Relaxed crystal structures

RhBr2Cl (Fddd), relaxed in r2SCAN+rVV10:
{"group": "Fddd", "origin": 2, "cell": {"a": 7.283, "b": 10.228, "c": 21.111}, "sites": [["Rh", "16g", 0.125, 0.125, 0.0429], ["Br", "32h", 0.1173, 0.3676, 0.2112], ["Cl", "16e", 0.3459, 0.125, 0.125]]}

ZrBrCl (P21/m), relaxed in r2SCAN+rVV10:
{"group": "P2_1/m", "cell": {"a": 6.35, "b": 3.397, "c": 6.657, "beta": 91.95}, "sites": [["Zr", "2e", 0.1953, 0.25, 0.006], ["Cl", "2e", 0.091, 0.75, 0.2847], ["Br", "2e", 0.5827, 0.25, 0.2405]]}

HfBrCl (P21/m), relaxed in r2SCAN+rVV10:
{"group": "P2_1/m", "cell": {"a": 6.271, "b": 3.332, "c": 6.712, "beta": 92.43}, "sites": [["Hf", "2e", 0.1928, 0.25, 0.0069], ["Cl", "2e", 0.0936, 0.75, 0.2862], ["Br", "2e", 0.5828, 0.25, 0.2365]]}

La4RhCl5 (Immm), relaxed in r2SCAN+rVV10:
{"group": "Immm", "cell": {"a": 3.877, "b": 8.347, "c": 17.171}, "sites": [["La", "4g", 0, 0.2751, 0], ["La", "4i", 0, 0, 0.3111], ["Rh", "2c", 0.5, 0.5, 0], ["Cl", "2b", 0, 0.5, 0.5], ["Cl", "8l", 0, 0.2238, 0.1693]]}

La2Br2Cl (C2/m), relaxed in r2SCAN+rVV10:
{"group": "C2/m", "cell": {"a": 16.374, "b": 4.199, "c": 10.832, "beta": 117.16}, "sites": [["La", "4i", 0.0889, 0, 0.9444], ["La", "4i", 0.1408, 0.5, 0.3032], ["Br", "4i", 0.2339, 0.5, 0.1231], ["Br", "4i", 0.952, 0.5, 0.2823], ["Cl", "4i", 0.1619, 0, 0.5087]]}

Bi2BrCl (C2/m), relaxed in r2SCAN+rVV10:
{"group": "C2/m", "cell": {"a": 14.261, "b": 3.784, "c": 9.677, "beta": 89.24}, "sites": [["Bi", "4i", 0.8956, 0, 0.0158], ["Bi", "4i", 0.9064, 0, 0.3298], ["Br", "4i", 0.0605, 0.5, 0.3259], ["Cl", "4i", 0.7681, 0.5, 0.3309]]}
